Relaxed structures from a DFT study of interstitial Cu at the extrinsic stacking fault on (111) in Si (Fd-3m)

They can include metastable forms, forms that only their symmetry keeps from distorting, and reference structures, such as a clean host or a free molecule. Many lattices were held, and may come from another functional. Learned potentials proposed many of the starting structures, and made any amorphous part.

A periodic cell with the fault and a point defect at one site (1 Cu and 240 Si atoms, charge +1), relaxed in r2SCAN:
241
Lattice="11.54 -6.6626 0 0 13.3252 0 0 0 31.4439" pbc="T T T"
Si 11.538 -6.662 2.341
Si 5.768 -3.331 2.34
Si 9.614 -3.331 2.34
Si 3.844 0.001 2.34
Si 7.691 0.001 2.341
Si 11.538 0.001 2.34
Si 1.921 3.332 2.34
Si 5.768 3.332 2.34
Si 9.614 3.332 2.34
Si 3.844 6.663 2.341
Si 7.691 6.663 2.34
Si 1.921 9.995 2.34
Si 7.691 -4.441 3.122
Si 11.538 -4.441 3.123
Si 1.921 -1.11 3.123
Si 5.768 -1.11 3.123
Si 9.615 -1.11 3.123
Si 3.844 2.222 3.123
Si 7.691 2.222 3.123
Si 11.538 2.222 3.122
Si 1.921 5.553 3.123
Si 5.768 5.553 3.123
Si 9.614 5.553 3.123
Si 3.845 8.885 3.123
Si 7.692 -4.441 5.477
Si 1.923 -1.11 5.477
Si 5.769 -1.11 5.477
Si 9.616 -1.11 5.477
Si -0.001 2.222 5.477
Si 3.846 2.221 5.477
Si 7.692 2.222 5.477
Si 1.922 5.552 5.477
Si 5.769 5.552 5.477
Si 9.615 5.552 5.477
Si -0.001 8.884 5.476
Si 3.846 8.885 5.477
Si 9.616 -5.552 6.258
Si 3.846 -2.22 6.26
Si 7.692 -2.22 6.258
Si 1.923 1.111 6.259
Si 5.769 1.111 6.259
Si 9.616 1.111 6.258
Si 0 4.442 6.26
Si 3.846 4.442 6.259
Si 7.692 4.442 6.261
Si 1.923 7.774 6.258
Si 5.769 7.774 6.258
Si -0.001 11.105 6.258
Si 9.617 -5.552 8.612
Si 3.847 -2.22 8.615
Si 7.694 -2.22 8.612
Si 1.924 1.111 8.614
Si 5.77 1.111 8.614
Si 9.617 1.111 8.612
Si 0.001 4.442 8.615
Si 3.847 4.442 8.614
Si 7.693 4.442 8.615
Si 1.924 7.774 8.612
Si 5.77 7.774 8.612
Si 0 11.105 8.612
Si 5.771 -3.331 9.394
Si 9.616 -3.331 9.394
Si 0 0 9.394
Si 3.847 0.002 9.397
Si 7.694 0 9.394
Si 1.925 3.331 9.397
Si 5.769 3.331 9.397
Si 9.618 3.331 9.394
Si 0.001 6.664 9.394
Si 3.847 6.664 9.394
Si 7.694 6.664 9.394
Si 1.923 9.994 9.394
Si 5.773 -3.332 11.746
Si 9.616 -3.332 11.746
Si 0 -0.001 11.747
Si 7.696 -0.001 11.747
Si 9.62 3.331 11.746
Si 0.001 6.665 11.746
Si 3.848 6.665 11.747
Si 7.695 6.665 11.746
Si 1.923 9.993 11.746
Si 3.848 0.001 11.751
Si 1.925 3.331 11.75
Si 5.77 3.331 11.751
Si 7.695 -4.441 12.538
Si 1.924 -1.112 12.53
Si 5.772 -1.112 12.53
Si 9.62 -1.111 12.531
Si 0 2.221 12.53
Si 3.848 2.221 12.544
Si 7.696 2.221 12.53
Si 1.924 5.554 12.53
Si 5.772 5.554 12.53
Si 9.616 5.551 12.531
Si 0.001 8.884 12.538
Si 3.848 8.887 12.531
Si 7.695 -4.441 14.912
Si 11.534 -4.44 14.902
Si 5.775 -1.118 14.902
Si 9.624 -1.113 14.903
Si 3.848 2.221 14.925
Si 7.703 2.223 14.902
Si 9.613 5.549 14.903
Si 1.92 5.559 14.902
Si 5.777 5.559 14.902
Si 0.002 8.884 14.912
Si 3.848 8.89 14.903
Si 1.922 12.207 14.902
Si 5.771 -3.333 15.701
Si 9.617 -3.329 15.701
Si 3.848 -0.012 15.685
Si 7.698 -0.001 15.675
Si 1.914 3.338 15.685
Si 5.782 3.338 15.685
Si 9.62 3.333 15.701
Si -0.001 6.663 15.701
Si 3.848 6.666 15.675
Si 7.697 6.664 15.701
Si 1.925 9.992 15.701
Si -0.001 13.324 15.675
Si 3.848 -0.086 18.036
Si 7.745 -0.028 18.018
Si 1.85 3.376 18.036
Si 5.846 3.375 18.036
Si 11.493 6.635 18.018
Si 3.849 6.721 18.018
Si 5.776 -3.331 18.053
Si 9.614 -3.334 18.053
Si 9.622 3.328 18.053
Si 0.003 6.668 18.052
Si 7.694 6.668 18.053
Si 1.92 9.993 18.052
Cu 3.849 2.222 18.565
Si 9.611 -5.548 18.854
Si 7.696 -2.228 18.854
Si 11.501 -2.198 18.887
Si 1.84 1.062 18.872
Si 5.857 1.061 18.872
Si 9.626 1.114 18.854
Si 3.848 4.541 18.872
Si 7.734 4.465 18.887
Si 1.918 7.778 18.853
Si 5.779 7.779 18.854
Si 0.001 11.096 18.854
Si 3.848 11.059 18.887
Si 9.617 -5.552 21.228
Si 7.695 -2.22 21.228
Si 1.911 1.103 21.246
Si 5.784 1.103 21.246
Si 9.618 1.111 21.228
Si 3.847 4.458 21.245
Si 1.924 7.775 21.228
Si 5.771 7.775 21.228
Si 0 11.104 21.228
Si 11.535 -2.217 21.252
Si 7.7 4.446 21.251
Si 3.847 11.098 21.252
Si 5.777 -3.333 22.024
Si 9.613 -3.334 22.024
Si 3.848 -0.001 22.017
Si 7.707 -0.006 22.029
Si 1.923 3.333 22.016
Si 5.772 3.333 22.016
Si 9.622 3.328 22.024
Si 0.002 6.67 22.024
Si 3.848 6.678 22.029
Si 7.694 6.67 22.024
Si 11.528 6.656 22.029
Si 1.919 9.992 22.024
Si 5.771 -3.331 24.376
Si 9.614 -3.331 24.376
Si 3.846 0.002 24.372
Si 7.695 0 24.38
Si 1.923 3.332 24.372
Si 5.768 3.332 24.372
Si 9.618 3.331 24.376
Si -0.001 6.666 24.376
Si 3.846 6.667 24.38
Si 7.693 6.666 24.376
Si 11.537 6.662 24.38
Si 1.92 9.994 24.376
Si 7.693 -4.44 25.162
Si 1.923 -1.11 25.155
Si 5.769 -1.11 25.155
Si 9.619 -1.111 25.159
Si -0.001 2.222 25.155
Si 3.846 2.222 25.155
Si 7.693 2.223 25.155
Si 1.922 5.553 25.155
Si 5.77 5.554 25.155
Si 9.613 5.552 25.159
Si -0.001 8.885 25.162
Si 3.846 8.888 25.159
Si 7.691 -4.44 27.515
Si 11.538 -4.44 27.51
Si 1.922 -1.109 27.51
Si 5.767 -1.109 27.511
Si 9.615 -1.11 27.513
Si 3.844 2.222 27.51
Si 7.69 2.223 27.511
Si 11.538 2.222 27.515
Si 1.921 5.553 27.51
Si 5.768 5.553 27.51
Si 9.614 5.553 27.513
Si 3.844 8.885 27.513
Si 9.615 -5.551 28.294
Si 3.845 -2.219 28.294
Si 7.691 -2.219 28.294
Si 11.538 -2.22 28.294
Si 1.921 1.112 28.293
Si 5.768 1.112 28.293
Si 9.614 1.112 28.294
Si 3.844 4.443 28.293
Si 7.691 4.443 28.294
Si 11.538 4.444 28.294
Si 1.922 7.774 28.294
Si 5.767 7.774 28.294
Si 9.614 -5.551 30.648
Si 3.844 -2.22 30.648
Si 7.69 -2.219 30.648
Si 11.537 -2.22 30.648
Si 1.921 1.111 30.647
Si 5.767 1.111 30.648
Si 9.613 1.111 30.648
Si 3.844 4.443 30.647
Si 7.69 4.443 30.649
Si 11.538 4.443 30.648
Si 1.921 7.773 30.648
Si 5.767 7.773 30.648
Si 11.538 -6.661 31.431
Si 5.767 -3.33 31.43
Si 9.614 -3.33 31.43
Si 3.844 0.001 31.43
Si 7.69 0.001 31.431
Si 11.537 0.001 31.43
Si 1.921 3.332 31.43
Si 5.767 3.332 31.43
Si 9.614 3.332 31.43
Si 3.844 6.663 31.431
Si 7.691 6.664 31.43
Si 1.921 9.995 31.43

A periodic cell with the fault and a point defect at one site (1 Cu and 240 Si atoms, charge +1), relaxed in r2SCAN:
241
Lattice="11.54 -6.6626 0 0 13.3252 0 0 0 31.4439" pbc="T T T"
Si 5.77 -3.33 2.338
Si 9.617 -3.33 2.339
Si 0 0.001 2.338
Si 3.847 0.001 2.338
Si 7.693 0.001 2.338
Si 1.924 3.332 2.338
Si 5.77 3.333 2.338
Si 9.617 3.333 2.338
Si 0 6.664 2.338
Si 3.847 6.663 2.338
Si 7.693 6.664 2.338
Si 1.924 9.995 2.339
Si 7.694 -4.44 3.12
Si 1.923 -1.109 3.121
Si 5.77 -1.109 3.12
Si 9.616 -1.109 3.119
Si 0 2.222 3.121
Si 3.847 2.222 3.121
Si 7.693 2.222 3.12
Si 1.924 5.553 3.12
Si 5.77 5.554 3.121
Si 9.617 5.553 3.121
Si 0 8.885 3.12
Si 3.847 8.884 3.119
Si 7.693 -4.44 5.474
Si 1.922 -1.109 5.475
Si 5.769 -1.109 5.474
Si 9.615 -1.108 5.473
Si -0.001 2.222 5.475
Si 3.846 2.222 5.475
Si 7.693 2.222 5.475
Si 1.922 5.553 5.474
Si 5.769 5.553 5.475
Si 9.616 5.553 5.475
Si 0 8.885 5.474
Si 3.846 8.883 5.473
Si 9.616 -5.551 6.257
Si 3.846 -2.221 6.254
Si 7.692 -2.219 6.256
Si 11.538 -2.219 6.254
Si 1.923 1.112 6.257
Si 5.77 1.111 6.257
Si 9.617 1.112 6.257
Si 3.846 4.443 6.257
Si 7.692 4.443 6.257
Si 1.923 7.774 6.256
Si 5.77 7.774 6.257
Si -0.001 11.105 6.257
Si 9.615 -5.552 8.611
Si 7.691 -2.22 8.61
Si 11.534 -2.219 8.607
Si 1.922 1.111 8.612
Si 5.77 1.11 8.611
Si 9.617 1.113 8.611
Si 3.845 4.444 8.612
Si 7.693 4.442 8.612
Si 11.539 4.442 8.611
Si 1.923 7.773 8.61
Si 5.771 7.774 8.611
Si 3.845 11.1 8.607
Si 11.539 -6.662 9.391
Si 5.769 -3.331 9.393
Si 9.614 -3.331 9.392
Si 3.847 -0.005 9.386
Si 7.695 0.001 9.392
Si 1.918 3.335 9.386
Si 5.768 3.331 9.393
Si 9.616 3.333 9.395
Si 0 6.663 9.393
Si 3.848 6.665 9.392
Si 7.693 6.662 9.395
Si 1.921 9.993 9.392
Si 9.608 -3.331 11.745
Si 3.843 -0.022 11.738
Si 7.698 0.002 11.744
Si 11.537 0.001 11.746
Si 1.903 3.34 11.738
Si 5.772 3.332 11.747
Si 9.614 3.333 11.748
Si 3.85 6.666 11.744
Si 7.694 6.66 11.748
Si 11.536 6.66 11.744
Si 1.919 9.987 11.745
Si 5.769 9.991 11.746
Si 11.529 -4.444 12.528
Si 5.778 -1.112 12.529
Si 9.617 -1.112 12.536
Si 3.827 2.21 12.473
Si 7.693 2.22 12.537
Si 11.535 2.219 12.536
Si 1.926 5.56 12.529
Si 5.769 5.553 12.537
Si 9.617 5.552 12.54
Si 3.845 8.885 12.536
Si 7.689 8.88 12.536
Si 1.916 12.207 12.528
Si 3.893 2.247 14.83
Si 11.524 -4.435 14.901
Si 5.837 -1.122 14.901
Si 9.63 -1.111 14.909
Si 7.711 2.229 14.909
Si 11.538 2.222 14.909
Si 1.948 5.614 14.902
Si 5.786 5.562 14.909
Si 9.63 5.56 14.915
Si 3.853 8.893 14.909
Si 7.693 8.88 14.909
Si 1.921 12.198 14.901
Si 5.777 -3.334 15.707
Si 9.606 -3.328 15.702
Si 3.888 -0.072 15.659
Si 0.017 0.009 15.71
Si 7.725 0.016 15.713
Si 5.792 3.343 15.698
Si 9.626 3.341 15.707
Si 1.882 3.401 15.659
Si 0.002 6.669 15.707
Si 3.876 6.68 15.713
Si 7.706 6.665 15.707
Si 1.922 9.982 15.702
Cu 2.924 1.688 16.899
Si 9.585 -3.349 18.051
Si 3.889 -0.078 18.11
Si 7.705 -0.005 18.063
Si 11.533 0.003 18.058
Si 5.752 3.32 18.055
Si 9.604 3.328 18.058
Si 1.878 3.405 18.111
Si 11.518 6.65 18.066
Si 3.849 6.674 18.063
Si 7.684 6.652 18.058
Si 1.893 9.974 18.052
Si 5.769 9.986 18.058
Si 7.679 4.433 18.85
Si 7.681 -2.222 18.856
Si 11.469 -2.208 18.866
Si 1.877 1.083 18.929
Si 5.787 1.101 18.865
Si 9.617 1.113 18.857
Si 11.524 4.432 18.856
Si 3.848 4.459 18.866
Si 1.917 7.761 18.856
Si 5.773 7.771 18.857
Si 9.6 7.763 18.856
Si 3.822 11.035 18.866
Si 9.618 -5.552 21.229
Si 7.694 -2.219 21.23
Si 11.532 -2.22 21.238
Si 5.782 1.112 21.238
Si 9.622 1.114 21.23
Si 3.855 4.45 21.239
Si 7.694 4.441 21.225
Si 1.925 7.771 21.23
Si 5.776 7.775 21.23
Si 0.002 11.104 21.228
Si 3.845 11.096 21.238
Si 1.944 1.121 21.287
Si 5.775 -3.332 22.02
Si 9.613 -3.334 22.022
Si 0 -0.001 22.017
Si 3.867 -0.008 22.028
Si 7.703 0 22.021
Si 5.776 3.333 22.022
Si 9.617 3.334 22.017
Si 1.927 3.351 22.027
Si 0.002 6.666 22.02
Si 3.852 6.67 22.021
Si 7.697 6.661 22.017
Si 1.92 9.99 22.022
Si 5.771 -3.331 24.373
Si 9.616 -3.332 24.374
Si 0.003 0.001 24.372
Si 3.853 -0.003 24.38
Si 7.697 0 24.374
Si 1.924 3.337 24.379
Si 5.772 3.332 24.374
Si 9.617 3.333 24.371
Si 0.002 6.663 24.373
Si 3.849 6.665 24.374
Si 7.695 6.662 24.37
Si 1.923 9.993 24.374
Si 1.925 -1.111 25.154
Si 5.777 -1.112 25.159
Si 9.619 -1.111 25.156
Si 0.001 2.222 25.154
Si 3.849 2.221 25.154
Si 7.696 2.221 25.155
Si 1.926 5.557 25.158
Si 5.772 5.553 25.155
Si 9.619 5.553 25.153
Si -0.001 8.884 25.155
Si 3.848 8.885 25.156
Si 7.694 8.882 25.155
Si 7.694 -4.442 27.509
Si 1.925 -1.11 27.509
Si 5.773 -1.11 27.512
Si 9.618 -1.11 27.51
Si 0.001 2.221 27.509
Si 3.848 2.221 27.509
Si 7.695 2.222 27.509
Si 1.925 5.554 27.512
Si 5.772 5.553 27.509
Si 9.619 5.553 27.508
Si 0 8.884 27.509
Si 3.848 8.885 27.51
Si 9.618 -5.551 28.291
Si 3.848 -2.22 28.292
Si 7.696 -2.221 28.293
Si 1.925 1.111 28.291
Si 5.772 1.112 28.291
Si 9.618 1.111 28.292
Si 0.002 4.442 28.292
Si 3.849 4.442 28.291
Si 7.695 4.443 28.291
Si 1.924 7.775 28.292
Si 5.771 7.774 28.292
Si 0.001 11.105 28.291
Si 9.617 -5.551 30.646
Si 3.847 -2.22 30.646
Si 7.695 -2.22 30.647
Si 1.924 1.111 30.646
Si 5.771 1.112 30.646
Si 9.617 1.111 30.646
Si 0.001 4.443 30.646
Si 3.848 4.442 30.646
Si 7.694 4.443 30.645
Si 1.924 7.775 30.646
Si 5.771 7.774 30.646
Si 0.001 11.105 30.646
Si 5.771 -3.33 31.428
Si 9.618 -3.33 31.428
Si 0.001 0.001 31.428
Si 3.847 0.001 31.428
Si 7.694 0.001 31.428
Si 1.924 3.332 31.428
Si 5.771 3.333 31.428
Si 9.618 3.332 31.428
Si 0.001 6.664 31.428
Si 3.847 6.663 31.427
Si 7.694 6.664 31.428
Si 1.924 9.995 31.428

A periodic cell with the fault and a point defect at one site (1 Cu and 240 Si atoms, charge +1), relaxed in r2SCAN:
241
Lattice="11.54 -6.6626 0 0 13.3252 0 0 0 31.4439" pbc="T T T"
Si 5.772 -3.333 2.334
Si 9.619 -3.333 2.332
Si 0.003 -0.002 2.332
Si 3.849 -0.003 2.332
Si 7.694 -0.001 2.331
Si 1.925 3.329 2.333
Si 5.773 3.329 2.332
Si 9.618 3.329 2.334
Si 0.002 6.661 2.333
Si 3.849 6.661 2.332
Si 7.698 6.662 2.33
Si 1.925 9.99 2.331
Si 7.696 -4.443 3.114
Si 5.772 -1.113 3.116
Si 9.617 -1.111 3.111
Si 0.002 2.219 3.114
Si 3.85 2.218 3.113
Si 7.696 2.219 3.116
Si 1.926 5.551 3.113
Si 5.775 5.552 3.109
Si 9.62 5.551 3.114
Si 0.002 8.882 3.116
Si 3.849 8.882 3.116
Si 1.926 12.21 3.111
Si 7.697 -4.442 5.468
Si 5.772 -1.114 5.471
Si 9.613 -1.109 5.464
Si 0 2.218 5.468
Si 3.851 2.218 5.467
Si 7.695 2.219 5.471
Si 1.925 5.553 5.467
Si 5.779 5.555 5.46
Si 9.621 5.551 5.468
Si 0.001 8.882 5.47
Si 3.848 8.882 5.471
Si 1.926 12.207 5.463
Si 11.537 -2.219 6.239
Si 1.926 1.102 6.239
Si 3.856 4.444 6.234
Si 7.699 4.441 6.249
Si 5.774 7.773 6.249
Si 3.849 -2.223 6.254
Si 7.696 -2.222 6.254
Si 5.772 1.107 6.253
Si 9.619 1.109 6.254
Si 1.924 7.772 6.253
Si 9.617 7.771 6.253
Si 0.002 11.103 6.254
Si 7.696 -2.221 8.609
Si 11.524 -2.213 8.59
Si 1.924 1.091 8.591
Si 5.773 1.106 8.608
Si 9.616 1.111 8.61
Si 7.703 4.443 8.602
Si 3.879 4.458 8.584
Si 1.923 7.775 8.608
Si 5.778 7.777 8.602
Si 9.615 7.77 8.608
Si 0.003 11.104 8.609
Si 3.849 11.101 8.61
Si 1.938 3.339 9.278
Si 5.774 -3.331 9.395
Si 9.617 -3.337 9.394
Si 3.849 -0.002 9.394
Si 7.695 -0.002 9.395
Si 5.784 3.329 9.381
Si 9.621 3.331 9.395
Si 0.001 6.663 9.394
Si 3.854 6.673 9.382
Si 7.693 6.66 9.395
Si 11.537 6.663 9.394
Si 1.925 9.994 9.395
Si 1.875 3.303 11.598
Si 9.603 -3.337 11.748
Si 7.681 0.001 11.748
Si 5.792 3.337 11.732
Si 9.615 3.331 11.748
Si 3.864 6.678 11.733
Si 7.688 6.658 11.749
Si 11.529 6.653 11.748
Si 1.919 9.982 11.748
Si 5.77 9.991 11.748
Si 3.829 -0.044 11.751
Si 11.492 0.006 11.75
Si 11.529 -4.448 12.532
Si 5.769 -1.118 12.546
Si 9.591 -1.123 12.547
Si 3.888 2.185 12.483
Si 7.699 2.218 12.545
Si 11.533 2.223 12.546
Si 5.765 5.549 12.544
Si 9.607 5.548 12.545
Si 1.913 5.606 12.482
Si 3.848 8.889 12.545
Si 7.686 8.875 12.545
Si 1.901 12.198 12.547
Cu 2.582 3.712 13.733
Si 11.53 -4.448 14.932
Si 5.769 -1.118 14.918
Si 9.591 -1.122 14.917
Si 7.699 2.219 14.919
Si 11.533 2.224 14.918
Si 5.765 5.55 14.92
Si 9.607 5.549 14.919
Si 3.848 8.89 14.919
Si 7.686 8.876 14.919
Si 1.901 12.199 14.917
Si 3.888 2.185 14.981
Si 1.913 5.607 14.981
Si 9.603 -3.337 15.715
Si 3.829 -0.044 15.713
Si 7.681 0.002 15.716
Si 11.493 0.007 15.713
Si 5.792 3.338 15.73
Si 9.615 3.332 15.715
Si 3.863 6.679 15.731
Si 7.688 6.659 15.714
Si 11.529 6.653 15.715
Si 1.92 9.983 15.716
Si 5.771 9.992 15.715
Si 1.874 3.304 15.867
Si 11.537 -6.661 18.068
Si 5.774 -3.329 18.066
Si 9.617 -3.335 18.068
Si 3.849 -0.001 18.068
Si 7.695 0.001 18.067
Si 5.784 3.331 18.079
Si 9.621 3.334 18.066
Si 0.001 6.665 18.068
Si 3.854 6.675 18.08
Si 7.693 6.662 18.066
Si 1.925 9.996 18.067
Si 1.939 3.34 18.183
Si 3.85 -2.223 18.855
Si 7.696 -2.219 18.855
Si 11.525 -2.211 18.874
Si 1.924 1.093 18.874
Si 5.773 1.109 18.857
Si 9.616 1.114 18.855
Si 7.703 4.445 18.862
Si 3.879 4.46 18.879
Si 1.923 7.777 18.857
Si 5.778 7.78 18.862
Si 9.615 7.772 18.857
Si 0.003 11.105 18.855
Si 9.619 -5.551 21.231
Si 3.849 -2.221 21.229
Si 7.695 -2.219 21.229
Si 11.537 -2.217 21.245
Si 1.925 1.105 21.245
Si 5.771 1.11 21.231
Si 9.618 1.112 21.229
Si 3.856 4.447 21.248
Si 7.698 4.444 21.234
Si 1.924 7.774 21.231
Si 5.775 7.776 21.234
Si 0.003 11.105 21.229
Si 5.773 -3.329 22.017
Si 9.615 -3.332 22.021
Si 3.852 -0.003 22.021
Si 7.696 0.001 22.016
Si 1.926 3.332 22.018
Si 5.778 3.33 22.022
Si 9.62 3.332 22.017
Si 0.001 6.668 22.021
Si 3.85 6.67 22.022
Si 7.697 6.664 22.02
Si 11.539 6.66 22.021
Si 1.926 9.995 22.016
Si 5.773 -3.33 24.37
Si 9.618 -3.331 24.372
Si 0.001 0 24.372
Si 3.85 -0.001 24.373
Si 7.696 0.001 24.369
Si 1.926 3.332 24.371
Si 5.774 3.331 24.373
Si 9.62 3.332 24.37
Si 0.002 6.665 24.373
Si 3.849 6.666 24.373
Si 7.696 6.664 24.372
Si 1.926 9.995 24.369
Si 7.695 -4.441 25.153
Si 1.926 -1.11 25.152
Si 5.774 -1.11 25.153
Si 9.619 -1.109 25.152
Si 0.002 2.221 25.151
Si 3.85 2.221 25.151
Si 7.698 2.221 25.153
Si 1.926 5.554 25.151
Si 5.773 5.553 25.152
Si 9.618 5.552 25.153
Si 0.003 8.886 25.153
Si 3.85 8.886 25.152
Si 7.695 -4.442 27.506
Si 1.926 -1.111 27.506
Si 5.773 -1.111 27.506
Si 9.619 -1.11 27.506
Si 0.003 2.221 27.505
Si 3.849 2.221 27.505
Si 7.696 2.22 27.506
Si 1.926 5.552 27.505
Si 5.772 5.552 27.506
Si 9.619 5.552 27.506
Si 0.003 8.884 27.506
Si 3.849 8.884 27.506
Si 9.619 -5.552 28.286
Si 3.849 -2.22 28.288
Si 7.696 -2.221 28.288
Si 1.926 1.11 28.287
Si 5.773 1.111 28.286
Si 9.62 1.11 28.288
Si 0.003 4.442 28.287
Si 3.849 4.442 28.287
Si 7.696 4.441 28.288
Si 1.926 7.773 28.286
Si 5.772 7.773 28.287
Si 0.002 11.104 28.288
Si 9.62 -5.553 30.64
Si 3.849 -2.222 30.641
Si 7.695 -2.222 30.642
Si 1.926 1.109 30.641
Si 5.772 1.109 30.64
Si 9.619 1.109 30.642
Si 0.002 4.441 30.641
Si 3.849 4.44 30.642
Si 7.696 4.441 30.641
Si 1.926 7.771 30.64
Si 5.772 7.772 30.641
Si 0.002 11.103 30.642
Si 5.772 -3.332 31.424
Si 9.619 -3.332 31.422
Si 0.003 -0.001 31.422
Si 3.849 -0.001 31.422
Si 7.695 -0.001 31.422
Si 1.926 3.33 31.423
Si 5.773 3.33 31.423
Si 9.619 3.33 31.424
Si 0.003 6.662 31.423
Si 3.849 6.662 31.422
Si 7.697 6.662 31.421
Si 1.926 9.992 31.422
